Relaxed structures: Pnma LaAsTe(101) on Fm-3m BaS(100)

3 cells of LaAsTe(101) on 8 of BaS(100), with [10-1] along [001]; the film is strained by +1.8% and −1.9% in the plane and +0.3% along its normal. The learned potential PET-MAD placed the film on the substrate, for up to three pairs of terminations. DFT then relaxed up to 6 Å on each side of the interface, with the rest of the substrate held and the rest of the film rigid, and the same atoms of each slab alone.

The interface (48 As, 48 Ba, 48 La, 48 S and 48 Te atoms), relaxed in r2SCAN+rVV10:
240
Lattice="9.034 9.034 0 -9.034 9.034 0 0 0 57.6" pbc="T T F"
S 0.002 0.002 7.264
Ba -2.255 2.259 7.258
S -4.515 4.519 7.264
S 0.002 4.519 7.264
S 4.519 4.519 7.264
Ba -6.772 6.776 7.258
Ba -2.255 6.776 7.258
Ba 2.262 6.776 7.258
S -4.515 9.036 7.264
S 0.002 9.036 7.264
S 4.519 9.036 7.264
Ba -6.772 11.293 7.258
Ba -2.255 11.293 7.258
Ba 2.262 11.293 7.258
S 0.002 13.553 7.264
Ba -2.255 15.81 7.258
Ba 0.004 0.004 10.398
S -2.257 2.264 10.39
S 2.26 2.264 10.39
Ba -4.513 4.521 10.398
Ba 0.004 4.521 10.398
Ba 4.521 4.521 10.398
S -6.774 6.781 10.39
S -2.257 6.781 10.39
S 2.26 6.781 10.39
S 6.777 6.781 10.39
Ba -4.513 9.038 10.398
Ba 0.004 9.038 10.398
Ba 4.521 9.038 10.398
S -2.257 11.298 10.39
S 2.26 11.298 10.39
Ba 0.004 13.555 10.398
S 0 0 13.607
Ba -2.259 2.259 13.607
Ba 2.259 2.259 13.607
S -4.517 4.517 13.607
S 0 4.517 13.607
S 4.517 4.517 13.607
Ba -6.775 6.775 13.607
Ba -2.259 6.776 13.607
Ba 2.259 6.776 13.607
Ba 6.775 6.775 13.607
S -4.517 9.034 13.607
S 0 9.034 13.607
S 4.517 9.034 13.607
Ba -2.259 11.293 13.607
Ba 2.259 11.293 13.607
S 0 13.551 13.607
Ba 0 0 16.801
S -2.259 2.259 16.801
S 2.259 2.259 16.801
Ba -4.517 4.517 16.801
Ba 0 4.517 16.801
Ba 4.517 4.517 16.801
S -6.775 6.775 16.801
S -2.259 6.776 16.801
S 2.259 6.776 16.801
S 6.775 6.775 16.801
Ba -4.517 9.034 16.801
Ba 0 9.034 16.801
Ba 4.517 9.034 16.801
S -2.259 11.293 16.801
S 2.259 11.293 16.801
Ba 0 13.551 16.801
S -4.517 4.518 19.809
S 0.084 9.118 19.927
S 0.022 0.023 19.979
Ba 2.333 2.333 19.997
Ba 6.777 6.778 20.032
Ba -2.139 6.895 19.995
S 4.474 9.003 20.023
Ba 2.253 11.288 19.962
Ba 6.768 11.27 19.963
S -0.032 13.508 20.023
Ba 2.235 15.803 19.963
S -0.05 4.473 20.066
S 4.579 4.58 20.112
Ba 2.189 6.753 20.068
S -4.561 8.985 20.066
Ba -2.281 11.223 20.068
Ba -4.3 4.735 22.759
Ba 0.206 0.208 23.051
S 2.37 2.371 23.06
S -2.061 6.974 23.063
Ba 4.345 8.848 23.108
S 6.406 11.176 23.065
Ba -0.186 13.38 23.108
S 2.14 15.443 23.066
S 2.161 6.752 23.194
S -2.284 11.196 23.194
Ba -0.009 4.536 23.302
Ba -4.5 9.025 23.302
S 6.981 6.982 23.392
Ba 4.511 4.512 23.55
S 2.661 11.698 23.974
Ba -0.005 9.031 24.269
La 5.021 11.213 25.88
La 2.174 14.06 25.881
Te -0.75 2.15 25.979
Te -3.704 5.337 26.003
Te -6.889 8.29 25.978
La 7.802 7.806 26.147
Te 5.652 5.654 26.85
Te 2.909 8.902 26.83
Te -0.133 11.943 26.829
As 1.889 4.94 27.816
As -1.117 7.928 27.788
As -4.104 10.934 27.816
La 1.65 1.657 27.974
La -1.322 4.632 27.986
La -4.408 7.719 27.985
As 2.939 11.978 28.183
As 5.909 9.039 28.253
As 0.001 14.949 28.254
As 5.47 11.498 28.896
As 2.461 14.507 28.896
As 8.491 8.493 28.992
La 3.814 6.826 29.218
La 0.82 9.853 29.196
La -2.206 12.847 29.217
As 3.554 3.553 29.396
As 0.552 6.578 29.376
As -2.455 9.586 29.376
Te -3.356 5.685 30.232
Te -0.335 2.671 30.278
Te -6.369 8.705 30.279
La 6.503 9.511 31.301
La 3.491 12.523 31.301
La 0.48 15.534 31.301
Te 3.271 9.29 31.36
Te 0.26 12.302 31.36
Te -2.751 15.313 31.36
La 2.219 2.228 32.143
La -0.792 5.24 32.143
Te 2.44 5.456 32.089
La -3.804 8.251 32.143
Te -0.572 8.467 32.089
Te -3.583 11.478 32.089
Te 0.026 0.041 33.257
Te -2.985 3.052 33.257
Te -5.996 6.063 33.257
La 1.96 7.957 34.116
As 5.218 8.195 34.082
La -1.051 10.969 34.116
As 2.206 11.207 34.082
La -4.063 13.98 34.116
As -0.805 14.218 34.082
As 0.272 3.228 34.555
As -2.74 6.239 34.555
As -5.751 9.251 34.555
As 2.732 2.802 35.186
As -0.279 5.813 35.186
As -3.29 8.825 35.186
La 7.074 10.112 35.631
La 4.063 13.123 35.631
La 1.051 16.134 35.631
As 6.837 6.86 35.659
As 3.826 9.872 35.659
As 0.815 12.883 35.659
Te 2.985 5.979 36.484
Te -0.026 8.99 36.484
Te -3.038 12.002 36.484
La 0.789 3.798 37.6
La -2.222 6.809 37.6
La -5.234 9.82 37.6
Te -2.442 3.577 37.659
Te -5.454 6.588 37.659
Te -8.465 9.6 37.659
La 5.54 5.549 38.442
La 2.528 8.56 38.442
Te 5.76 8.776 38.389
La -0.483 11.572 38.442
Te 2.749 11.788 38.389
Te -0.262 14.799 38.389
Te 3.347 3.361 39.557
Te 0.335 6.372 39.557
Te -2.676 9.384 39.557
As -0.496 2.482 40.381
As -3.507 5.493 40.381
As -6.518 8.504 40.381
La 5.281 11.278 40.416
La 2.269 14.289 40.416
La -0.742 17.301 40.416
As 3.592 6.548 40.854
As 0.581 9.56 40.854
As -2.43 12.571 40.854
As 6.053 6.122 41.485
As 3.042 9.134 41.485
As 0.03 12.145 41.485
La 1.361 4.399 41.93
La -1.651 7.41 41.93
La -4.662 10.421 41.93
As 1.124 1.147 41.959
As -1.887 4.158 41.959
As -4.899 7.17 41.959
Te 6.306 9.299 42.784
Te 3.294 12.311 42.784
Te 0.283 15.322 42.784
La 4.11 7.118 43.9
La 1.098 10.13 43.9
La -1.913 13.141 43.9
Te 0.878 6.898 43.959
Te -2.133 9.909 43.959
Te -5.144 12.92 43.959
Te 0.047 3.063 44.688
Te -2.964 6.074 44.688
La 8.86 8.87 44.742
Te -5.976 9.086 44.688
La 5.849 11.881 44.742
La 2.838 14.892 44.742
Te 6.656 6.657 45.886
Te 3.645 9.668 45.886
Te 0.633 12.68 45.886
As 2.836 5.852 46.749
As -0.175 8.864 46.749
As -3.186 11.875 46.749
La -0.456 5.564 46.809
La -3.468 8.576 46.809
La -6.479 11.587 46.809
As 6.839 9.868 47.039
As 3.828 12.879 47.039
As 0.816 15.891 47.039
As 0.332 0.372 47.724
As -2.68 3.383 47.724
As -5.691 6.394 47.724
As 4.424 4.439 48.262
As 1.413 7.45 48.262
La 4.67 7.697 48.254
As -1.598 10.462 48.262
La 1.659 10.708 48.254
La -1.352 13.719 48.254
Te 0.493 3.492 49.12
Te -2.518 6.503 49.12
Te -5.53 9.515 49.12
La 7.342 10.391 49.827
La 4.331 13.402 49.827
La 1.319 16.414 49.827
Te 7.195 7.226 50.355
Te 4.184 10.238 50.355
Te 1.172 13.249 50.355

The strained slab of Pnma LaAsTe(101) alone (48 As, 48 La and 48 Te atoms), relaxed in r2SCAN+rVV10:
144
Lattice="9.034 9.034 0 -9.034 9.034 0 0 0 38.4" pbc="T T F"
Te -0.813 2.203 6.876
Te -3.824 5.214 6.876
Te -6.836 8.226 6.876
La 8.077 8.082 7.324
La 5.066 11.094 7.324
La 2.055 14.105 7.324
Te 2.919 8.937 8.128
Te -0.091 11.948 8.128
Te -3.103 14.959 8.127
La 1.66 1.663 9.031
La -1.352 4.674 9.031
As 1.924 4.939 8.968
La -4.363 7.686 9.031
As -1.087 7.95 8.968
As -4.098 10.961 8.968
As 5.975 8.992 9.453
As 2.963 12.002 9.453
As -0.048 15.014 9.453
As 8.535 8.535 10.156
As 5.523 11.546 10.155
As 2.512 14.557 10.155
La 3.821 6.827 10.432
La 0.809 9.838 10.433
La -2.202 12.849 10.433
As 3.541 3.54 10.545
As 0.53 6.551 10.545
As -2.482 9.562 10.545
Te -0.3 2.714 11.373
Te -3.311 5.726 11.373
Te -6.322 8.737 11.373
Te 3.302 9.319 12.539
La 6.534 9.539 12.48
Te 0.291 12.33 12.539
La 3.522 12.551 12.48
Te -2.72 15.341 12.539
La 0.511 15.562 12.48
La 2.25 2.256 13.322
La -0.761 5.268 13.322
Te 2.471 5.484 13.269
La -3.772 8.279 13.322
Te -0.54 8.495 13.269
Te -3.552 11.506 13.269
Te 0.058 0.069 14.437
Te -2.954 3.08 14.437
Te -5.965 6.091 14.437
La 1.991 7.986 15.296
As 5.249 8.223 15.261
La -1.02 10.997 15.296
As 2.238 11.235 15.261
La -4.031 14.008 15.296
As -0.774 14.246 15.261
As 0.303 3.256 15.734
As -2.709 6.267 15.734
As -5.72 9.279 15.734
As 2.764 2.83 16.365
As -0.248 5.841 16.365
As -3.259 8.853 16.365
As 6.869 6.888 16.839
As 3.857 9.9 16.839
La 7.105 10.14 16.81
As 0.846 12.911 16.839
La 4.094 13.151 16.81
La 1.082 16.163 16.81
Te 3.016 6.007 17.664
Te 0.005 9.018 17.664
Te -3.007 12.03 17.664
Te -2.411 3.605 18.839
La 0.82 3.826 18.78
Te -5.422 6.617 18.839
La -2.191 6.837 18.78
Te -8.434 9.628 18.839
La -5.202 9.848 18.78
La 5.571 5.577 19.622
La 2.56 8.588 19.622
Te 5.792 8.804 19.568
La -0.452 11.6 19.622
Te 2.78 11.816 19.568
Te -0.231 14.827 19.568
Te 3.378 3.389 20.736
Te 0.367 6.401 20.736
Te -2.645 9.412 20.736
As -0.464 2.51 21.561
As -3.476 5.521 21.561
As -6.487 8.533 21.561
La 5.312 11.306 21.595
La 2.301 14.317 21.595
La -0.711 17.329 21.595
As 3.623 6.576 22.034
As 0.612 9.588 22.034
As -2.399 12.599 22.034
As 6.084 6.151 22.665
As 3.073 9.162 22.665
As 0.062 12.173 22.665
As 1.155 1.175 23.138
As -1.856 4.186 23.138
La 1.392 4.427 23.11
As -4.867 7.198 23.138
La -1.62 7.438 23.11
La -4.631 10.449 23.11
Te 6.337 9.328 23.963
Te 3.325 12.339 23.963
Te 0.314 15.35 23.963
Te 0.91 6.926 25.138
La 4.141 7.146 25.079
Te -2.102 9.937 25.138
La 1.129 10.158 25.079
Te -5.113 12.948 25.138
La -1.882 13.169 25.079
Te 0.078 3.091 25.868
Te -2.933 6.102 25.868
La 8.892 8.898 25.921
Te -5.944 9.114 25.868
La 5.88 11.909 25.921
La 2.869 14.92 25.921
Te 3.676 9.696 27.066
Te 0.665 12.708 27.066
Te -2.347 15.719 27.066
As 2.868 5.88 27.928
As -0.144 8.892 27.928
As -3.155 11.903 27.928
La -0.425 5.592 27.988
La -3.436 8.604 27.988
La -6.448 11.615 27.988
As 6.87 9.896 28.219
As 3.859 12.908 28.219
As 0.848 15.919 28.219
As 0.363 0.4 28.904
As -2.648 3.411 28.904
As -5.66 6.423 28.904
As 4.455 4.467 29.441
As 1.444 7.479 29.441
La 4.702 7.725 29.433
As -1.567 10.49 29.441
La 1.69 10.736 29.433
La -1.321 13.748 29.433
Te 0.524 3.52 30.3
Te -2.487 6.531 30.3
Te -5.498 9.543 30.3
La 7.373 10.419 31.006
La 4.362 13.431 31.006
La 1.351 16.442 31.006
Te 7.226 7.255 31.535
Te 4.215 10.266 31.535
Te 1.203 13.277 31.535
